Relaxed crystal structures

Fe2P2O7 (P-1), relaxed in r2SCAN:
{"group": "P-1", "cell": {"a": 4.498, "b": 5.203, "c": 5.568, "alpha": 103.19, "beta": 98.43, "gamma": 99.48}, "sites": [["Fe", "2i", 0.4799, 0.3238, 0.7029], ["P", "2i", 0.0921, 0.7863, 0.7885], ["O", "1a", 0, 0, 0], ["O", "2i", 0.2128, 0.3825, 0.3697], ["O", "2i", 0.2771, 0.9423, 0.6409], ["O", "2i", 0.2811, 0.6224, 0.92]]}

CsFePO4 (Pnma), relaxed in r2SCAN:
{"group": "Pnma", "cell": {"a": 8.935, "b": 5.438, "c": 10.022}, "sites": [["Cs", "4c", 0.4937, 0.25, 0.6996], ["Fe", "4c", 0.3319, 0.25, 0.0784], ["P", "4c", 0.219, 0.25, 0.412], ["O", "4c", 0.2877, 0.25, 0.2723], ["O", "4c", 0.0479, 0.25, 0.4026], ["O", "8d", 0.2744, 0.0208, 0.4885]]}

Cs3Fe4(PO4)4 (Pm), relaxed in r2SCAN:
{"group": "Pm", "cell": {"a": 8.893, "b": 5.561, "c": 9.65, "beta": 91.17}, "sites": [["Cs", "1a", 0.494, 0, 0.7], ["Cs", "1b", 0.5072, 0.5, 0.3003], ["Cs", "1a", 0.9929, 0, 0.8173], ["Fe", "1a", 0.3194, 0, 0.0749], ["Fe", "1b", 0.1685, 0.5, 0.5811], ["Fe", "1b", 0.6882, 0.5, 0.9331], ["Fe", "1a", 0.832, 0, 0.4095], ["P", "1a", 0.2083, 0, 0.4025], ["P", "1b", 0.3049, 0.5, 0.9173], ["P", "1b", 0.7951, 0.5, 0.6001], ["P", "1a", 0.6956, 0, 0.0841], ["O", "1a", 0.3035, 0, 0.2714], ["O", "1b", 0.2793, 0.5, 0.7599], ["O", "1b", 0.7016, 0.5, 0.7327], ["O", "1a", 0.7024, 0, 0.2426], ["O", "1a", 0.0404, 0, 0.3671], ["O", "1b", 0.4732, 0.5, 0.9518], ["O", "1b", 0.963, 0.5, 0.6421], ["O", "1a", 0.5304, 0, 0.0335], ["O", "2c", 0.2541, 0.2237, 0.4882], ["O", "2c", 0.2322, 0.2737, 0.98], ["O", "2c", 0.7533, 0.2732, 0.5165], ["O", "2c", 0.7751, 0.2231, 0.0251]]}

CsFe2(PO4)2 (Pmc21), relaxed in r2SCAN:
{"group": "Pmc2_1", "cell": {"a": 5.683, "b": 8.601, "c": 9.987}, "sites": [["Cs", "2a", 0, 0.3357, 0.494], ["Fe", "2a", 0, 0.8946, 0.3269], ["Fe", "2b", 0.5, 0.3869, 0.0743], ["P", "2a", 0, 0.1945, 0.1349], ["P", "2b", 0.5, 0.6935, 0.263], ["O", "2a", 0, 0.106, 0.2681], ["O", "2b", 0.5, 0.6026, 0.13], ["O", "2a", 0, 0.0792, 0.0178], ["O", "2b", 0.5, 0.5798, 0.3822], ["O", "4c", 0.2155, 0.3015, 0.1313], ["O", "4c", 0.2771, 0.7944, 0.2651]]}

FePO4 (Pnma), relaxed in r2SCAN:
{"group": "Pnma", "cell": {"a": 8.459, "b": 5.536, "c": 8.773}, "sites": [["Fe", "4c", 0.1382, 0.25, 0.1612], ["P", "4c", 0.2727, 0.25, 0.491], ["O", "4c", 0.1385, 0.25, 0.3736], ["O", "4c", 0.4319, 0.25, 0.4064], ["O", "8d", 0.2412, 0.5248, 0.0912]]}

Cs3Fe4(PO4)4 (P1), relaxed in r2SCAN:
{"group": "P1", "cell": {"a": 9.723, "b": 5.496, "c": 8.682, "alpha": 89.36, "beta": 93.17, "gamma": 88.89}, "sites": [["Cs", "1a", 0.494, 0, 0.7], ["Cs", "1a", 0.5188, 0.498, 0.369], ["Cs", "1a", 0.997, 0.0022, 0.9172], ["Fe", "1a", 0.3331, -0.011, 0.1181], ["Fe", "1a", 0.1737, 0.5366, 0.5899], ["Fe", "1a", 0.6698, 0.4737, 0.9555], ["Fe", "1a", 0.8423, 0.0188, 0.4668], ["P", "1a", 0.1809, 0.0097, 0.4223], ["P", "1a", 0.3366, 0.4996, 0.9246], ["P", "1a", 0.8353, 0.4984, 0.6496], ["P", "1a", 0.6685, -0.0163, 0.1399], ["O", "1a", 0.1773, 0.0363, 0.2458], ["O", "1a", 0.2334, 0.6182, 0.8042], ["O", "1a", 0.8242, 0.5215, 0.8254], ["O", "1a", 0.7748, 0.087, 0.258], ["O", "1a", 0.0366, -0.0369, 0.4781], ["O", "1a", 0.4825, 0.5112, 0.8606], ["O", "1a", 0.9866, 0.4592, 0.6174], ["O", "1a", 0.5236, 1.0233, 0.2014], ["O", "1a", 0.245, 0.2357, 0.4992], ["O", "1a", 0.271, 0.784, 0.4756], ["O", "1a", 0.3015, 0.2304, 0.9514], ["O", "1a", 0.3339, 0.6399, 0.0767], ["O", "1a", 0.7557, 0.2722, 0.5909], ["O", "1a", 0.7714, 0.7276, 0.5678], ["O", "1a", 0.6798, 0.1195, -0.0153], ["O", "1a", 0.6961, 0.7107, 0.1172]]}

Cs3Fe4(PO4)4 (P1), relaxed in r2SCAN:
{"group": "P1", "cell": {"a": 5.452, "b": 5.475, "c": 17.751, "alpha": 90.37, "beta": 90.09, "gamma": 118.26}, "sites": [["Cs", "1a", 0, 0, 0.122], ["Cs", "1a", 0.0098, -0.0212, 0.3853], ["Cs", "1a", -0.0049, 0.0297, 0.6427], ["Fe", "1a", 0.6694, 0.3199, 0.9658], ["Fe", "1a", 0.3332, 0.6516, 0.2299], ["Fe", "1a", 0.6767, 0.3339, 0.4865], ["Fe", "1a", 0.3118, 0.6851, 0.7386], ["P", "1a", 0.3356, 0.6634, 0.0331], ["P", "1a", 0.6646, 0.3052, 0.2871], ["P", "1a", 0.3506, 0.6806, 0.5397], ["P", "1a", 0.6501, 0.3473, 0.7826], ["O", "1a", 0.345, 0.6706, 0.12], ["O", "1a", 0.6612, 0.3009, 0.3735], ["O", "1a", 0.3374, 0.6487, 0.6252], ["O", "1a", 0.6995, 0.2724, 0.862], ["O", "1a", 0.5405, 0.5654, 1.0049], ["O", "1a", 0.421, 0.958, 0.006], ["O", "1a", 0.037, 0.4604, 0.009], ["O", "1a", 0.4276, 0.3568, 0.2575], ["O", "1a", 0.6227, 0.0213, 0.2578], ["O", "1a", 0.9482, 0.5346, 0.2598], ["O", "1a", 0.5934, 0.6407, 0.5086], ["O", "1a", 0.3991, 0.9745, 0.5187], ["O", "1a", 0.0752, 0.4664, 0.5032], ["O", "1a", 0.4399, 0.4598, 0.7845], ["O", "1a", 0.5363, 0.0889, 0.7315], ["O", "1a", 0.9244, 0.5716, 0.7489]]}

Rb3Fe4(PO4)4 (P1), relaxed in r2SCAN:
{"group": "P1", "cell": {"a": 5.277, "b": 5.43, "c": 17.615, "alpha": 90.36, "beta": 90.91, "gamma": 120.5}, "sites": [["Rb", "1a", 0, 0, 0.122], ["Rb", "1a", -0.0184, 1.0088, 0.3831], ["Rb", "1a", 1.0202, 0.0464, 0.6399], ["Fe", "1a", 0.63, 0.3125, 0.9636], ["Fe", "1a", 0.3248, 0.6764, 0.2272], ["Fe", "1a", 0.6612, 0.3522, 0.4855], ["Fe", "1a", 0.3408, 0.726, 0.7378], ["P", "1a", 0.3052, 0.6599, 0.0317], ["P", "1a", 0.6473, 0.3393, 0.2859], ["P", "1a", 0.3496, 0.6843, 0.5391], ["P", "1a", 0.6628, 0.3836, 0.7807], ["O", "1a", 0.3693, 0.716, 0.1179], ["O", "1a", 0.6216, 0.3353, 0.3726], ["O", "1a", 0.3455, 0.6553, 0.6253], ["O", "1a", 0.6989, 0.2919, 0.8602], ["O", "1a", 0.5248, 0.5815, 1], ["O", "1a", 0.3388, 0.9312, -0.0043], ["O", "1a", -0.0128, 0.4106, 0.0209], ["O", "1a", 0.3883, 0.3566, 0.2497], ["O", "1a", 0.6354, 0.0632, 0.2585], ["O", "1a", 0.9432, 0.6006, 0.2636], ["O", "1a", 0.6218, 0.6806, 0.5085], ["O", "1a", 0.3734, 0.9697, 0.5171], ["O", "1a", 0.0689, 0.4318, 0.503], ["O", "1a", 0.4096, 0.4474, 0.779], ["O", "1a", 0.5851, 0.1357, 0.7241], ["O", "1a", 0.946, 0.651, 0.7559]]}

K3Fe4(PO4)4 (P1), relaxed in r2SCAN:
{"group": "P1", "cell": {"a": 5.254, "b": 5.352, "c": 17.117, "alpha": 90.28, "beta": 92.89, "gamma": 121.34}, "sites": [["K", "1a", 0, 0, 0.122], ["K", "1a", 1.0093, 0.0504, 0.3897], ["K", "1a", 0.0629, 0.0901, 0.6486], ["Fe", "1a", 0.6337, 0.3362, 0.9724], ["Fe", "1a", 0.3223, 0.7038, 0.2351], ["Fe", "1a", 0.6899, 0.4202, 0.4902], ["Fe", "1a", 0.3797, 0.775, 0.744], ["P", "1a", 0.3118, 0.6926, 0.0414], ["P", "1a", 0.6322, 0.3805, 0.2928], ["P", "1a", 0.3589, 0.7354, 0.5435], ["P", "1a", 0.7109, 0.4356, 0.7871], ["O", "1a", 0.4161, 0.812, 0.127], ["O", "1a", 0.6144, 0.4612, 0.3779], ["O", "1a", 0.2848, 0.6675, 0.629], ["O", "1a", 0.7407, 0.3373, 0.869], ["O", "1a", 0.5238, 0.5992, 1.0133], ["O", "1a", 0.3218, 0.9381, 0.9931], ["O", "1a", 0.9884, 0.4303, 0.0399], ["O", "1a", 0.3655, 0.3619, 0.2442], ["O", "1a", 0.6073, 0.0812, 0.2896], ["O", "1a", 0.9284, 0.6221, 0.2619], ["O", "1a", 0.6507, 0.7437, 0.5279], ["O", "1a", 0.3979, 1.035, 0.525], ["O", "1a", 0.099, 0.492, 0.4906], ["O", "1a", 0.4447, 0.4826, 0.7807], ["O", "1a", 0.6453, 0.1883, 0.7272], ["O", "1a", 0.9944, 0.7198, 0.767]]}

Cs3Fe4(PO4)4 (P1), relaxed in r2SCAN:
{"group": "P1", "cell": {"a": 5.364, "b": 5.672, "c": 17.639, "alpha": 89.56, "beta": 90.83, "gamma": 120.19}, "sites": [["Cs", "1a", 0, 0, 0.122], ["Cs", "1a", -0.0658, 0.9515, 0.3842], ["Cs", "1a", 1.0045, 0.0131, 0.6405], ["Fe", "1a", 0.6184, 0.3027, 0.9673], ["Fe", "1a", 0.2965, 0.6484, 0.2283], ["Fe", "1a", 0.631, 0.3177, 0.484], ["Fe", "1a", 0.3212, 0.664, 0.7361], ["P", "1a", 0.2964, 0.6403, 0.034], ["P", "1a", 0.6118, 0.3067, 0.2845], ["P", "1a", 0.3129, 0.6622, 0.5376], ["P", "1a", 0.6378, 0.3214, 0.7816], ["O", "1a", 0.3591, 0.6325, 0.1193], ["O", "1a", 0.6216, 0.2752, 0.3708], ["O", "1a", 0.3462, 0.6259, 0.6224], ["O", "1a", 0.6892, 0.2797, 0.8648], ["O", "1a", 0.3891, 0.4624, 0.9916], ["O", "1a", -0.0299, 0.5235, 0.0237], ["O", "1a", 0.4628, 0.9384, 0.0082], ["O", "1a", 0.3628, 0.36, 0.2643], ["O", "1a", 0.5523, 0.0404, 0.2458], ["O", "1a", 0.8996, 0.5478, 0.2572], ["O", "1a", 0.3668, 0.4631, 0.4914], ["O", "1a", 0.0085, 0.6131, 0.5189], ["O", "1a", 0.5388, 0.9577, 0.5149], ["O", "1a", 0.3994, 0.3964, 0.7741], ["O", "1a", 0.5381, 0.0544, 0.7374], ["O", "1a", 0.9143, 0.5481, 0.7459]]}

NaFePO4 (Pnma), relaxed in r2SCAN:
{"group": "Pnma", "cell": {"a": 8.969, "b": 6.863, "c": 5.017}, "sites": [["Na", "4c", 0.8499, 0.25, 0.5314], ["Fe", "4a", 0, 0, 0], ["P", "4c", 0.1753, 0.25, 0.4645], ["O", "4c", 0.1146, 0.25, 0.7523], ["O", "4c", 0.3485, 0.25, 0.4557], ["O", "8d", 0.1202, 0.0676, 0.3167]]}

Cs3Fe4(PO4)4 (P1), relaxed in r2SCAN:
{"group": "P1", "cell": {"a": 5.395, "b": 9.694, "c": 8.917, "alpha": 89.73, "beta": 89.62, "gamma": 92.77}, "sites": [["Cs", "1a", 0, 0, 0], ["Cs", "1a", 0.4977, 0.509, 0.0068], ["Cs", "1a", 0.9523, 0.9783, 0.5104], ["Fe", "1a", 0.9743, 0.3356, 0.2057], ["Fe", "1a", 0.4712, 0.8349, 0.2001], ["Fe", "1a", 0.4695, 0.1766, 0.69], ["Fe", "1a", 0.977, 0.6496, 0.6856], ["P", "1a", 0.4546, 0.1658, 0.3077], ["P", "1a", 0.9541, 0.6623, 0.3043], ["P", "1a", 0.9805, 0.3271, 0.8175], ["P", "1a", 0.4863, 0.8357, 0.8069], ["O", "1a", 0.4806, 0.1405, 0.4769], ["O", "1a", 0.9846, 0.6355, 0.4714], ["O", "1a", 0.0338, 0.3125, 0.9855], ["O", "1a", 0.5049, 0.8252, 0.9788], ["O", "1a", 0.18, 0.192, 0.2744], ["O", "1a", 0.6849, 0.7006, 0.2724], ["O", "1a", 0.523, 0.0324, 0.226], ["O", "1a", 0.0108, 0.5341, 0.2117], ["O", "1a", 0.6237, 0.2866, 0.2524], ["O", "1a", 0.127, 0.7856, 0.2533], ["O", "1a", 0.1255, 0.2197, 0.7306], ["O", "1a", 0.6776, 0.7426, 0.7361], ["O", "1a", 0.7009, 0.2985, 0.7903], ["O", "1a", 0.2221, 0.7903, 0.7579], ["O", "1a", 0.0593, 0.475, 0.7683], ["O", "1a", 0.5436, 0.9868, 0.7593]]}

Cs3Fe4(PO4)4 (P-4), relaxed in r2SCAN:
{"group": "P-4", "cell": {"a": 7.86, "c": 8.012}, "sites": [["Cs", "1b", 0, 0, 0.5], ["Cs", "2g", 0, 0.5, -0.0037], ["Fe", "4h", 0.2592, 0.2588, 0.2574], ["P", "1a", 0, 0, 0], ["P", "1c", 0.5, 0.5, 0], ["P", "2g", 0, 0.5, 0.4984], ["O", "4h", 0.1197, 0.1069, 0.1112], ["O", "4h", 0.6375, 0.584, 0.1075], ["O", "4h", 0.135, 0.583, 0.6106], ["O", "4h", 0.6381, 0.0789, 0.6122]]}
